Relaxed surfaces of CaIn (Pm-3m)

Miller indices refer to the conventional cell with roughly a = 3.8 Å. A slab's termination, or an adsorbate's site, needn't be the most stable one. Unless it was free, the lattice is the bulk crystal's, which may come from another functional.

A (110) slab (3 Ca and 3 In atoms), relaxed in RPBE:
6
Lattice="3.9271 0 0 0 5.5538 0 0 0 20.5738" pbc="T T F"
Ca 0 0 7.471
In 1.964 2.777 7.489
In 1.964 0 10.287
Ca 0 2.777 10.287
Ca 0 0 13.103
In 1.964 2.777 13.085

A (110) slab with H added as an adsorbate (6 Ca, 1 H and 6 In atoms), relaxed in RPBE with the first 8 atoms held:
13
Lattice="3.9271 5.5538 0 -3.9271 5.5538 0 0 0 20.5738" pbc="T T F"
Ca 0 0 6.221
In -1.964 2.777 6.239
In 1.964 2.777 6.239
Ca 0 5.554 6.221
Ca 0 2.777 9.037
In -1.964 5.554 9.037
In 1.964 5.554 9.037
Ca 0 8.331 9.037
In 1.964 8.017 11.776
Ca -0.065 5.331 11.889
In -1.964 8.145 11.857
Ca 0.065 10.885 11.889
H -1.964 6.322 12.786

A (110) slab with H added as an adsorbate (6 Ca, 1 H and 6 In atoms), relaxed in RPBE with the first 8 atoms held:
13
Lattice="3.9271 5.5538 0 -3.9271 5.5538 0 0 0 20.5738" pbc="T T F"
Ca 0 0 6.221
In -1.964 2.777 6.239
In 1.964 2.777 6.239
Ca 0 5.554 6.221
Ca 0 2.777 9.037
In -1.964 5.554 9.037
In 1.964 5.554 9.037
Ca 0 8.331 9.037
In -1.964 2.886 11.725
In -1.964 8.221 11.725
Ca 0.109 5.554 11.979
Ca 3.818 5.554 11.979
H 1.964 5.554 13.1

A (110) slab with H added as an adsorbate (6 Ca, 1 H and 6 In atoms), relaxed in RPBE with the first 8 atoms held:
13
Lattice="3.9271 5.5538 0 -3.9271 5.5538 0 0 0 20.5738" pbc="T T F"
Ca 0 0 6.221
In -1.964 2.777 6.239
In 1.964 2.777 6.239
Ca 0 5.554 6.221
Ca 0 2.777 9.037
In -1.964 5.554 9.037
In 1.964 5.554 9.037
Ca 0 8.331 9.037
In 1.964 2.777 11.685
Ca 0 0 11.82
In -1.964 2.777 11.799
Ca 0 5.554 11.82
H 1.964 2.777 13.508

A (110) slab (6 Ca and 6 In atoms), relaxed in RPBE with the first 8 atoms held:
12
Lattice="3.9271 5.5538 0 -3.9271 5.5538 0 0 0 20.5738" pbc="T T F"
Ca 0 0 6.221
In -1.964 2.777 6.239
In 1.964 2.777 6.239
Ca 0 5.554 6.221
Ca 0 2.777 9.037
In -1.964 5.554 9.037
In 1.964 5.554 9.037
Ca 0 8.331 9.037
Ca 0.002 0.023 11.846
In -1.964 2.804 11.828
In 1.964 2.808 11.827
Ca -0.002 5.577 11.846
